Relaxed point defects in Na2HfGeO5 (Cmc21)

Each is one defect in a periodic cell, named by the atoms that it adds and removes. Nearby atoms may have rearranged, and its site needn't be the most stable one. Unless it was free, the lattice is the bulk crystal's, which may come from another functional.

One Na vacancy (Ge12Hf12Na23O60, charge +1), loosely relaxed in r2SCAN+rVV10:
107
Lattice="0 0 11.0429 0 11.9425 0 -10.6087 5.9712 0" pbc="T T T"
O -2.023 1.211 0.023
Ge -7.047 8.178 0.042
Na -5.511 4.825 0.135
Na -5.231 10.779 0.14
Na -1.747 4.872 0.194
O -1.453 7.189 0.194
Hf -3.556 7.355 0.165
Hf -7.068 13.346 0.186
O -5.653 7.145 0.338
Hf -10.588 7.63 0.265
Na -1.999 10.849 0.304
Na -8.886 10.861 0.296
O -4.942 13.076 0.278
O -9.169 13.226 0.299
O -8.594 7.424 0.41
O -0.171 9.609 0.949
O -0.112 3.425 1.117
O -3.472 3.49 1.123
O -3.606 9.278 1.07
O -6.969 9.565 1.121
O -6.888 15.164 1.125
O -0.092 0.318 1.692
O -3.496 6.235 1.806
O -7.093 12.221 1.813
Ge -3.558 9.79 2.772
Ge -7.059 15.756 2.771
Hf -10.581 16.531 2.774
Ge -0.018 3.859 2.876
Hf -3.568 4.583 2.931
Na -8.736 7.102 2.895
Na -5.374 7.147 2.938
Hf -7.043 10.556 2.939
Na -8.904 13.122 2.932
Na -5.237 13.153 2.883
Na -1.713 7.137 2.967
O -9.157 10.768 3.016
O -2.092 10.753 2.977
O -8.53 16.695 3.036
Na -1.848 1.139 3.08
O -5.642 4.817 3.098
O -4.969 10.79 3.117
O -1.462 4.794 3.191
O -0.002 8.637 3.723
O -3.585 2.656 3.829
O -7.09 8.618 3.837
O -10.577 8.385 3.863
O -3.538 8.437 3.897
O -7.08 14.402 3.907
O -0.012 11.675 4.471
O -3.574 5.718 4.57
O -7.077 11.655 4.592
Ge -0.006 8.108 5.422
Na -1.919 10.742 5.44
Ge -3.56 2.163 5.539
Ge -7.094 8.126 5.549
Na -8.729 16.703 5.518
Hf -0.01 1.333 5.673
Na -5.4 4.834 5.69
Na -1.715 4.814 5.696
O -1.443 7.153 5.725
Hf -3.535 7.368 5.69
Na -5.226 10.777 5.745
O -2.112 13.108 5.735
Hf -7.075 13.318 5.674
O -8.527 7.123 5.841
Na -8.915 10.791 5.767
O -9.174 13.146 5.777
O -5.624 7.204 5.874
O -4.996 13.144 5.886
O -0.041 9.53 6.482
O -0.026 3.265 6.59
O -3.527 3.546 6.626
O -3.422 9.325 6.628
O -7.113 9.503 6.645
O -7.099 15.286 6.575
O -3.488 6.249 7.333
O -7.119 12.211 7.337
O -0.1 0.248 7.366
Ge -0.004 3.737 8.304
O -8.533 4.836 8.272
Ge -3.515 9.787 8.342
Hf -0.105 10.399 8.253
Ge -7.009 15.714 8.281
Na -1.938 1.199 8.448
Hf -3.544 4.58 8.444
Na -8.73 7.157 8.405
Na -5.373 7.153 8.45
Hf -7.08 10.544 8.456
Na -8.92 13.04 8.522
Na -5.26 13.072 8.474
O -5.659 4.834 8.566
Na -1.711 7.05 8.572
O -9.179 10.685 8.6
O -4.962 10.766 8.563
O -1.454 4.671 8.667
O -2.043 10.727 8.79
O -0.017 8.54 9.213
O -3.653 2.666 9.315
O -10.568 8.277 9.362
O -3.569 8.393 9.399
O -7.041 8.619 9.359
O -7.11 14.387 9.387
O -9.246 17.023 9.601
O -3.579 5.688 10.089
O -7.091 11.676 10.086
Ge -3.536 2.154 11.018
Ge -0.013 8.191 10.976

One Na vacancy (Ge12Hf12Na23O60, atomic moments summing to 0.8 μB), relaxed in r2SCAN+rVV10:
107
Lattice="0 0 11.0429 0 11.9425 0 -10.6087 5.9712 0" pbc="T T T"
Ge -3.535 2.167 0
Ge -7.046 8.161 0.014
Na -5.516 4.817 0.119
Na -1.708 4.804 0.146
Hf -3.534 7.352 0.143
Na -5.208 10.797 0.144
Na -1.88 10.804 0.133
O -1.438 7.136 0.183
Hf -10.57 7.395 0.157
Na -8.903 10.805 0.231
O -4.97 13.112 0.228
Hf -7.071 13.355 0.153
O -2.078 1.212 0.298
O -5.624 7.164 0.308
O -9.165 13.17 0.341
O -8.544 7.311 0.353
O -0.045 3.344 1.035
O -3.562 3.544 1.098
O -3.523 9.289 1.056
O -0.174 9.494 1.106
O -6.991 9.552 1.087
O -6.956 15.181 1.119
O -0.016 0.273 1.809
O -3.503 6.261 1.805
O -7.06 12.217 1.792
Ge -0.006 3.814 2.754
Ge -3.519 9.781 2.769
Ge -7.062 15.746 2.784
Na -1.885 1.143 2.918
Hf -3.552 4.589 2.903
Na -8.707 7.081 2.887
Na -5.371 7.145 2.914
Na -1.68 7.13 2.945
Hf -7.045 10.554 2.905
Na -8.896 13.095 2.928
Na -5.232 13.133 2.894
Hf -10.581 16.463 2.862
O -9.153 10.735 3.007
O -5.638 4.807 3.092
O -1.446 4.771 3.081
O -2.07 10.735 3.095
O -4.957 10.765 3.065
O -8.528 16.665 3.134
O -3.55 2.654 3.807
O -10.595 8.377 3.82
O -7.06 8.617 3.807
O -10.592 14.566 3.803
O -3.54 8.396 3.858
O -7.05 14.359 3.876
O -10.606 17.653 4.548
O -3.531 5.695 4.56
O -7.083 11.654 4.561
Ge -3.542 2.166 5.521
Ge -7.066 8.136 5.523
Ge -10.604 14.098 5.523
Hf -10.603 7.415 5.645
Na -5.38 4.809 5.663
Na -1.704 4.818 5.699
Hf -3.537 7.358 5.67
Na -8.906 10.8 5.729
Na -5.225 10.772 5.673
Na -1.88 10.798 5.657
Hf -7.048 13.328 5.673
Na -8.718 16.762 5.715
O -2.075 1.223 5.795
O -8.53 7.188 5.809
O -5.631 7.156 5.818
O -1.44 7.16 5.806
O -4.959 13.103 5.813
O -9.153 13.154 5.851
O -0.01 3.332 6.565
O -3.55 3.546 6.613
O -3.541 9.295 6.57
O -7.062 9.514 6.615
O -0.038 9.543 6.569
O -6.997 15.237 6.562
O -0.023 0.264 7.3
O -3.53 6.252 7.325
O -7.06 12.207 7.322
Ge -0.005 3.805 8.29
Ge -3.533 9.773 8.285
Ge -7.071 15.745 8.27
O -8.534 16.717 8.344
Hf -3.553 4.579 8.432
Na -5.381 7.129 8.446
Hf -7.062 10.547 8.439
Hf -10.576 16.459 8.41
Na -1.869 1.138 8.464
Na -8.738 7.088 8.504
Na -1.693 7.111 8.497
Na -8.9 13.077 8.462
Na -5.231 13.101 8.479
O -5.641 4.783 8.585
O -1.452 4.766 8.578
O -9.164 10.735 8.555
O -2.071 10.717 8.581
O -4.97 10.752 8.587
O -3.521 2.652 9.327
O -7.053 8.612 9.332
O -10.571 14.584 9.317
O -10.607 8.372 9.354
O -3.549 8.392 9.374
O -7.094 14.374 9.37
O -0.002 11.713 10.02
O -3.565 5.678 10.086
O -7.096 11.667 10.076
Ge 0.001 8.146 11.042
